Relaxed structures: amorphous Si59La35B6 oxide

A learned potential made each cell by melting and quenching, and DFT then relaxed it at 0 K.

A cell of the glass, with its volume free (B2La12O63Si21), relaxed in r2SCAN+rVV10:
98
Lattice="11.316 0 0 0 11.316 0 0 0 11.316" pbc="T T T"
O 9.748 5.755 0.261
O 7.811 2.006 0.422
O 0.991 6.372 0.582
O 0.726 0.045 0.737
O 9.748 10.074 0.926
O 4.882 2.766 1.043
Si 10.902 6.204 1.34
O 6.933 7.089 1.409
O 2.512 1.621 1.553
O 0.103 2.411 1.664
O 4.91 8.649 1.91
Si 1.04 1.094 1.985
Si 8.148 2.182 2.003
Si 3.721 2.514 2.09
O 9.072 3.492 2.133
O 7.554 9.741 2.104
O 4.622 6.007 2.22
Si 5.654 7.271 2.334
O 10.511 7.437 2.257
Si 8.927 10.535 2.276
O 3.331 10.659 2.287
O 11.185 4.99 2.427
O 8.944 0.842 2.459
Si 10.637 3.484 2.552
O 3.098 3.935 2.614
O 6.917 2.375 2.974
Si 3.803 9.341 2.986
O 2.744 8.176 3.184
Si 4.015 5.017 3.393
La 8.577 7.833 3.441
O 0.759 0.599 3.465
O 4.377 1.871 3.52
O 9.618 9.959 3.627
O 6.107 7.392 3.918
Si 5.736 2.653 4.011
O 10.642 3.054 4.103
O 5.338 4.245 4.067
La 1.173 7.131 4.244
O 4.696 9.584 4.387
O 3.244 5.674 4.602
O 10.048 6.919 5.026
Si 5.637 8.453 5.125
O 0.87 9.365 5.145
La 10.734 11.255 5.213
O 7.086 9.196 5.447
O 6.127 2.147 5.477
Si 10.653 3.639 5.603
O 0.596 4.668 5.695
O 9.31 4.575 5.972
La 4.185 0.569 6.124
B 1.46 9.65 6.337
Si 9.633 6.175 6.386
O 5.063 7.679 6.367
O 10.422 2.307 6.479
O 2.757 10.004 6.531
O 8.576 11.159 6.518
O 1.852 6.931 6.585
La 4.333 4.718 6.747
Si 7.352 10.138 6.803
La 8.017 2.346 6.945
O 8.319 6.94 6.935
Si 1.045 5.617 7.043
O 6.006 10.957 7.172
O 3.761 2.412 7.333
O 0.514 9.817 7.381
O 10.84 6.116 7.478
O 6.781 4.335 7.607
O 1.988 4.605 7.823
B 7.668 7.596 7.95
O 7.595 8.98 8.015
La 3.529 8.107 8.191
O 4.522 5.902 8.541
O 0.823 0.746 8.683
Si 0.938 10.476 8.844
Si 7.194 5.143 8.955
O 7.119 6.846 8.963
La 2.041 2.609 9.132
O 8.842 4.997 9.123
O 7.967 1.942 9.194
O 2.371 9.92 9.321
O 2.247 6.908 9.735
O 0.179 5.018 9.804
O 11.177 9.919 9.981
O 3.56 1.276 10.133
O 6.406 4.568 10.234
La 5.644 2.004 10.34
Si 9.958 4.807 10.266
O 4.818 8.348 10.37
Si 8.907 1.978 10.489
Si 1.519 5.713 10.485
O 9.834 0.701 10.624
O 9.893 3.235 10.639
O 2.591 4.519 10.74
La 4.549 5.949 10.779
O 5.824 11.056 10.976
La 6.83 9.099 11.082
Si 10.742 10.836 11.224
La 3.544 10.559 11.265

A cell of the glass, with its volume free (B2La12O63Si21), relaxed in r2SCAN+rVV10:
98
Lattice="11.1702 0 0 0 11.1702 0 0 0 11.1702" pbc="T T T"
O 4.456 2.754 0.059
O 1.067 3.226 0.097
O 8.521 6.158 0.103
O 2.239 6.733 0.187
La 10.899 6.504 0.645
Si 5.944 2.598 0.755
O 10.726 8.709 0.895
O 6.197 1.053 0.983
O 6.355 6.532 1.374
B 10.629 9.949 1.362
La 10.652 1.835 1.525
Si 5.339 7.853 1.472
O 2.599 9.106 1.539
O 0.638 10.806 1.472
Si 7.893 6.038 1.584
Si 2.527 7.454 1.618
O 9.537 10.647 1.781
O 5.699 3.489 2.079
O 10.688 4.476 2.174
O 4.036 7.101 2.188
O 7.948 4.655 2.375
Si 1.853 10.263 2.435
La 7.319 10.892 2.358
O 8.55 2.065 2.532
O 8.802 7.061 2.477
O 5.995 8.908 2.46
O 1.349 6.958 2.583
O 2.909 0.303 2.764
Si 8.227 3.39 3.347
Si 5.466 3.339 3.668
O 4.881 1.816 3.83
Si 10.7 4.623 3.763
O 1.181 9.759 3.811
O 0.118 1.505 3.93
Si 3.518 0.99 4.079
Si 9.071 7.097 4.114
O 4.748 4.597 4.254
O 10.429 6.126 4.334
O 6.968 3.24 4.38
O 9.406 3.803 4.416
O 0.888 4.037 4.412
O 9.687 8.517 4.444
O 7.913 10.963 4.646
La 5.212 6.779 4.706
O 2.554 2.045 4.836
Si 0.976 2.481 4.897
O 7.797 6.463 4.875
La 1.286 7.6 4.909
O 3.55 8.501 5.094
La 10.355 10.553 5.122
O 3.942 11.107 5.23
O 3.063 6.071 5.574
O 5.889 9.384 5.558
Si 4.276 9.646 5.926
Si 7.105 10.418 5.933
O 0.546 2.479 6.448
La 7.885 4.665 6.656
B 2.536 5.613 6.69
O 0.302 8.773 6.718
O 8.275 9.531 6.718
O 6.639 0.415 6.941
O 1.171 5.812 6.86
O 5.738 6.079 6.97
O 10.373 0.422 7.281
La 4.24 1.441 7.311
O 5.477 3.524 7.27
O 9.946 4.891 7.43
O 4.081 9.824 7.49
O 1.959 0.618 7.644
Si 0.536 1.323 7.632
O 3.259 5.078 7.745
Si 4.926 4.935 7.782
Si 0.045 5.604 8.017
O 8.188 7.003 7.974
Si 8.377 8.584 8.073
Si 0.124 8.627 8.323
O 8.098 2.82 8.645
La 8.367 0.369 8.663
O 9.78 9.18 8.711
O 11.077 7.024 8.784
O 0.065 2.084 9.015
O 7.279 9.165 9.122
O 3.093 2.662 9.185
O 0.737 4.702 9.229
O 1.271 9.188 9.252
O 4.8 0.715 9.416
O 5.134 5.243 9.388
La 3.337 9.81 9.794
La 6.689 6.951 9.865
Si 0.136 3.36 9.971
Si 8.419 2.885 10.224
Si 3.721 1.601 10.267
La 3.041 4.642 10.378
O 9.801 3.767 10.527
O 8.879 1.4 10.734
O 2.78 0.538 10.978
O 7.105 3.386 11.066
O 5.032 8.241 11.103

A cell of the glass, with its volume free (B3La13O66Si21), relaxed in r2SCAN+rVV10:
103
Lattice="11.3897 0 0 0 11.3897 0 0 0 11.3897" pbc="T T T"
Si 9.537 0.758 0.058
O 0.196 4.055 0.132
Si 8.135 9.576 0.184
Si 5.355 5.224 0.287
O 8.726 8.127 0.396
O 1.947 7.206 0.825
La 10.914 7.926 0.799
Si 4.885 2.283 0.938
O 5.933 6.513 0.969
O 5.148 3.87 1.221
O 6.191 1.378 1.288
O 7.139 10.124 1.294
O 1.188 9.981 1.402
O 8.953 1.181 1.501
La 5.373 8.692 1.541
O 3.573 1.704 1.657
Si 0.578 4.342 1.703
O 2.154 4.605 2.032
Si 7.513 1.437 2.18
O 11.292 5.771 2.195
O 3.426 10.08 2.33
B 2.066 9.834 2.447
O 0.151 3.068 2.558
O 7.677 2.967 2.71
O 9.513 7.099 2.852
La 2.176 6.698 3.227
O 4.485 7.162 3.253
O 8.905 9.513 3.413
O 7.441 0.476 3.495
O 6.614 5.239 3.469
B 10.525 6.195 3.503
La 2.907 3.003 3.568
O 6.914 7.734 3.556
O 1.648 9.411 3.734
Si 8.503 7.945 3.795
Si 6.753 3.676 3.859
Si 5.805 6.569 3.954
O 5.325 2.982 4.157
O 9.991 5.104 4.215
Si 8.553 10.924 4.195
La 10.176 2.716 4.33
O 0.093 7.07 4.259
O 9.984 0.193 4.466
O 3.115 5.119 4.748
O 0.989 2.152 4.86
La 3.672 10.543 4.989
La 11.028 9.301 5.07
O 7.662 3.444 5.203
O 8.912 7.705 5.323
O 5.473 9.254 5.334
O 5.472 6.185 5.513
O 3.281 1.472 5.623
O 7.959 10.428 5.621
Si 1.733 1.515 6.122
Si 3.966 5.669 6.052
O 5.67 0.244 6.197
La 8.676 5.418 6.223
Si 6.442 10.232 6.161
O 1.245 11.346 6.369
La 5.72 2.585 6.592
O 10.471 3.593 6.665
O 3.186 6.909 6.728
O 4.17 4.4 7.053
O 0.485 9.122 7.207
O 3.055 9.768 7.179
O 1.361 2.301 7.478
Si 1.57 10.276 7.631
O 10.11 6.403 7.699
O 6.638 9.566 7.668
Si 0.158 3.392 7.832
O 7.071 4.454 7.837
La 1.019 6.873 7.815
O 4.242 1.928 8.322
O 1.145 4.618 8.269
O 8.991 8.574 8.511
La 4.488 8.488 8.609
O 8.506 11.226 8.55
O 5.777 6.687 8.657
Si 7.901 9.714 8.697
O 6.579 1.161 8.994
Si 6.796 5.5 9.047
Si 9.493 7.091 9.043
O 10.866 2.891 9.234
La 3.242 3.902 9.176
O 1.498 10.725 9.158
B 7.872 0.81 9.303
Si 5.001 1.085 9.467
O 8.231 6.185 9.501
O 2.51 7.023 9.503
O 4.427 11.041 9.88
O 10.785 7.264 9.996
O 7.236 9.631 10.171
O 6.123 4.687 10.324
O 8.508 1.39 10.353
O 1.85 2.317 10.425
Si 0.295 2.695 10.62
O 4.695 2.128 10.717
Si 3.022 7.042 11.037
O 4.048 8.315 11.02
O 3.806 5.561 11.123
La 2.374 0.031 11.172
O 11.039 1.34 11.32
O 9.506 10.527 11.354

A cell of the glass, with its volume free (B2La12O63Si21), relaxed in r2SCAN+rVV10:
98
Lattice="11.0718 0 0 0 11.0718 0 0 0 11.0718" pbc="T T T"
O 5.583 0.996 0.319
O 3.575 2.696 0.339
O 0.603 0.681 0.737
La 1.205 3.387 0.759
Si 6.977 7.455 0.848
Si 4.269 1.553 1.236
O 0.962 9.375 1.321
La 8.51 3.265 1.387
O 5.669 6.612 1.382
Si 1.567 7.857 1.593
O 3.383 0.344 1.732
La 7.144 10.565 1.719
O 6.238 3.893 1.816
O 0.198 6.944 1.815
O 3.218 7.725 1.849
O 7.911 8.224 1.886
O 9.466 10.732 1.942
O 9.392 5.106 2.14
O 3.698 5.163 2.147
Si 10.747 0.645 2.199
O 10.462 2.213 2.285
Si 4.317 6.633 2.338
O 4.681 2.323 2.664
B 5.464 3.459 2.817
O 0.874 4.669 2.831
Si 10.705 5.731 2.793
O 5.496 9.657 3.111
O 7.392 1.461 3.184
O 1.437 8.334 3.394
La 10.12 8.873 3.423
O 0.415 10.969 3.428
La 2.769 10.574 3.706
O 4.916 7.065 3.785
O 5.326 4.146 4.037
O 10.304 6.522 4.155
La 2.635 4.293 4.27
Si 5.341 8.572 4.273
Si 7.856 1.048 4.644
O 2.361 1.608 4.638
B 1.595 7.678 4.621
O 8.114 10.439 4.607
O 2.349 6.557 4.754
O 9.248 1.756 5.1
O 6.72 8.237 5.123
O 4.16 9.106 5.249
O 7.546 3.93 5.441
Si 5.985 3.979 5.534
O 0.84 3.463 5.685
O 1.22 8.385 5.725
Si 7.8 9.268 5.764
Si 1.459 1.98 5.905
O 9.188 8.491 5.93
O 6.872 1.171 5.971
La 8.812 5.837 6.04
O 4.861 2.917 6.189
O 0.277 0.94 6.411
Si 9.898 1.697 6.57
O 5.459 5.136 6.685
O 2.946 4.915 6.83
La 3.319 7.564 6.783
O 7.131 9.93 7.092
O 2.457 2.177 7.176
Si 4.256 4.067 7.199
O 10.702 6.21 7.186
Si 7.286 0.447 7.376
O 8.938 0.647 7.489
O 10.049 2.909 7.608
La 10.964 8.473 7.893
O 2.32 9.604 7.872
La 0.771 4.555 7.97
O 8.085 5.622 8.201
O 1.855 6.886 8.542
O 6.561 0.931 8.724
Si 2.915 2.128 8.726
O 4.046 3.399 8.699
O 6.371 7.501 8.732
O 3.698 0.744 8.909
O 9.027 7.998 9.047
O 4.615 9.424 9.007
Si 3.206 10.266 9.016
Si 7.892 6.878 9.146
O 1.546 2.372 9.532
La 10.198 1.395 9.648
Si 5.318 8.189 9.725
O 0.021 10.207 9.829
Si 2.483 6.634 10.008
O 4.14 7.02 9.966
Si 6.673 1.588 10.235
O 6.618 3.176 10.227
O 2.426 5.065 10.363
O 2.552 10.204 10.498
O 10.311 3.325 10.75
O 7.58 6.464 10.769
O 8.081 1.075 10.882
La 4.944 4.594 10.942
O 1.668 7.535 11.016
O 6.136 8.662 11.07
Si 1.046 10.31 11.067

A cell of the glass, with its volume free (BLa13O63Si21), relaxed in r2SCAN+rVV10:
98
Lattice="11.104 0 0 0 11.104 0 0 0 11.104" pbc="T T T"
La 3.578 4.107 0.163
Si 6.702 9.558 0.275
La 0.856 0.347 0.398
Si 8.648 2.962 0.404
Si 11.058 6.187 0.421
O 1.474 2.718 0.738
O 9.853 10.734 0.686
Si 4.585 0.22 0.818
O 5.867 8.276 0.806
O 0.913 5.008 1.067
La 6.89 6.011 1.083
La 3.372 8.087 1.13
O 8.186 1.645 1.217
O 5.084 1.69 1.315
O 8.542 4.236 1.377
O 9.888 6.653 1.379
Si 8.725 0.162 1.65
O 7.389 10.289 1.601
O 4.34 5.907 1.83
O 4.408 10.327 2.069
O 1.718 9.379 2.299
O 3.54 3.334 2.491
O 7.993 7.806 2.482
Si 4.995 2.648 2.65
O 6.191 3.7 2.624
O 0.672 1.027 2.753
Si 9.483 7.384 2.765
La 1.285 3.458 3.134
O 9.158 0.283 3.223
O 10.469 8.569 3.184
O 1.399 6.832 3.263
O 4.178 7.927 3.327
Si 4.578 6.326 3.412
Si 0.987 8.39 3.377
La 6.252 8.97 3.524
Si 10.516 1.035 3.811
La 8.173 3.903 3.837
O 6.183 6.335 3.765
O 10.142 2.643 3.914
O 9.538 6.163 3.911
O 5.066 1.72 4.025
La 2.641 10.862 4.331
O 3.844 5.663 4.674
O 2.346 2.03 4.796
O 1.4 8.87 4.897
O 4.822 10.174 5.008
O 11.057 0.381 5.159
O 1.65 4.348 5.442
O 8.597 8.02 5.443
Si 5.435 2.297 5.516
O 6.731 3.201 5.49
Si 9.278 6.527 5.52
La 1.864 6.623 5.784
Si 2.585 3.138 5.924
O 8.191 5.422 6.005
O 7.149 9.985 6.029
O 4.238 3.281 6.075
Si 5.645 10.525 6.314
La 5.621 5.524 6.364
O 10.563 6.395 6.454
O 5.55 1.041 6.574
O 5.146 7.808 6.693
Si 8.31 9.029 6.705
O 2.624 10.975 6.821
O 9.486 9.885 7.273
La 0.376 10.886 7.303
O 2.225 2.724 7.455
O 3.409 5.827 7.639
B 4.765 8.559 7.722
O 5.147 9.933 7.763
O 10.643 3.169 7.908
O 7.788 8.024 7.905
O 6.717 4.379 8.2
La 9.106 4.863 8.287
Si 0.967 2.79 8.501
O 1.484 7.334 8.544
La 3.683 0.735 8.635
O 3.974 8.187 8.793
Si 3.053 6.798 8.864
O 1.097 1.297 9.137
O 10.038 7.881 9.283
O 5.024 2.588 9.425
Si 8.399 7.911 9.429
Si 6.27 3.619 9.558
Si 0.505 8.19 9.573
O 0.914 9.72 9.577
O 1.436 3.851 9.664
O 7.982 6.481 10.011
O 7.785 3.11 10.11
O 7.822 9.161 10.289
O 10.551 5.163 10.358
O 3.19 6.296 10.381
O 5.756 4.658 10.702
O 5.684 10.709 10.824
O 3.25 0.305 11.006
Si 0.45 3.765 11.031
O 10.227 2.755 11.059
O 0.791 7.503 11.063

A cell of the glass, with its volume free (B3La13O66Si21), relaxed in r2SCAN+rVV10:
103
Lattice="11.1767 0 0 0 11.1767 0 0 0 11.1767" pbc="T T T"
O 5.245 7.037 0.091
La 5.848 2.337 0.162
O 3.852 4.429 0.272
O 8.573 2.606 0.434
O 6.503 4.732 0.439
O 7.875 6.951 0.432
O 0.534 3.087 0.896
O 6.29 9.55 0.874
B 5.171 10.405 0.919
O 10.418 0.826 0.961
Si 0.8 1.42 0.958
La 0.819 7.753 1.149
O 9.6 8.782 1.059
O 10.891 5.578 1.426
La 8.597 4.65 1.467
O 6.655 1.028 1.894
O 4.034 2.543 1.919
Si 3.629 4.084 1.88
Si 0.619 4.332 1.934
O 4.335 10.268 1.98
La 8.317 10.352 2.135
O 2.155 4.636 2.313
O 1.406 1.043 2.392
La 5.352 7.939 2.422
O 4.691 5.012 2.762
O 7.28 6.399 2.99
O 6.72 3.346 3.125
O 0.308 8.565 3.128
Si 7.008 1.721 3.3
O 10.922 3.927 3.302
O 3.311 7.761 3.353
La 3.592 0.638 3.703
O 8.572 1.424 3.67
Si 5.463 4.114 3.911
O 6.821 9.248 4.041
La 0.032 1.375 4.27
O 6.128 1.006 4.432
Si 11.162 9.435 4.435
O 9.707 10.213 4.397
O 9.046 5.284 4.512
Si 7.588 6.005 4.496
O 4.402 3.138 4.556
O 1.909 2.675 4.659
Si 10.534 4.677 4.721
O 1.061 10.598 4.733
Si 3.497 8.32 4.857
O 6.316 5.036 4.989
O 3.752 9.873 4.978
O 0.447 5.764 5.171
O 5.044 7.694 5.37
Si 6.508 8.499 5.443
O 7.547 7.198 5.608
La 7.86 0.12 5.738
O 10.34 3.381 5.671
O 11.086 8.319 5.696
Si 3.021 3.092 5.769
O 2.453 7.525 5.857
O 3.639 1.509 6.124
Si 0.918 7.057 6.091
O 3.6 4.546 6.363
O 6.815 9.406 6.727
O 10.574 1.196 6.995
O 8.322 2.401 7.04
Si 9.938 2.718 7.111
O 6.032 1.397 7.156
O 1.983 2.959 7.218
La 5.149 5.806 7.222
Si 4.427 1.219 7.476
O 0.563 6.81 7.632
O 6.332 3.992 7.852
La 9.736 8.312 7.88
O 8.918 10.643 7.894
Si 6.942 2.542 7.952
O 8.905 6.13 8.037
O 4.261 10.987 8.174
B 2.698 3.092 8.334
O 10.429 3.541 8.312
Si 10.301 0.219 8.353
O 3.875 2.359 8.591
O 0.269 10.294 8.605
B 8.208 5.679 9.098
O 4.887 8.542 9.073
O 2.297 3.994 9.316
O 6.841 6.139 9.295
La 6.604 10.306 9.336
O 6.999 1.836 9.39
La 11.069 5.292 9.401
O 3.771 6.173 9.411
O 10.004 1.241 9.581
O 8.237 8.669 9.719
La 2.617 10.507 9.662
O 8.79 5.019 10.137
Si 4.162 7.643 10.142
Si 2.91 5.099 10.327
O 10.398 7.451 10.273
O 1.648 0.907 10.886
Si 6.596 6.159 10.907
O 2.924 8.383 10.882
O 4.914 0.015 10.967
Si 9.227 1.245 11.022
O 1.691 5.873 10.966
Si 9.012 8.004 10.958
O 8.195 0.016 11.063
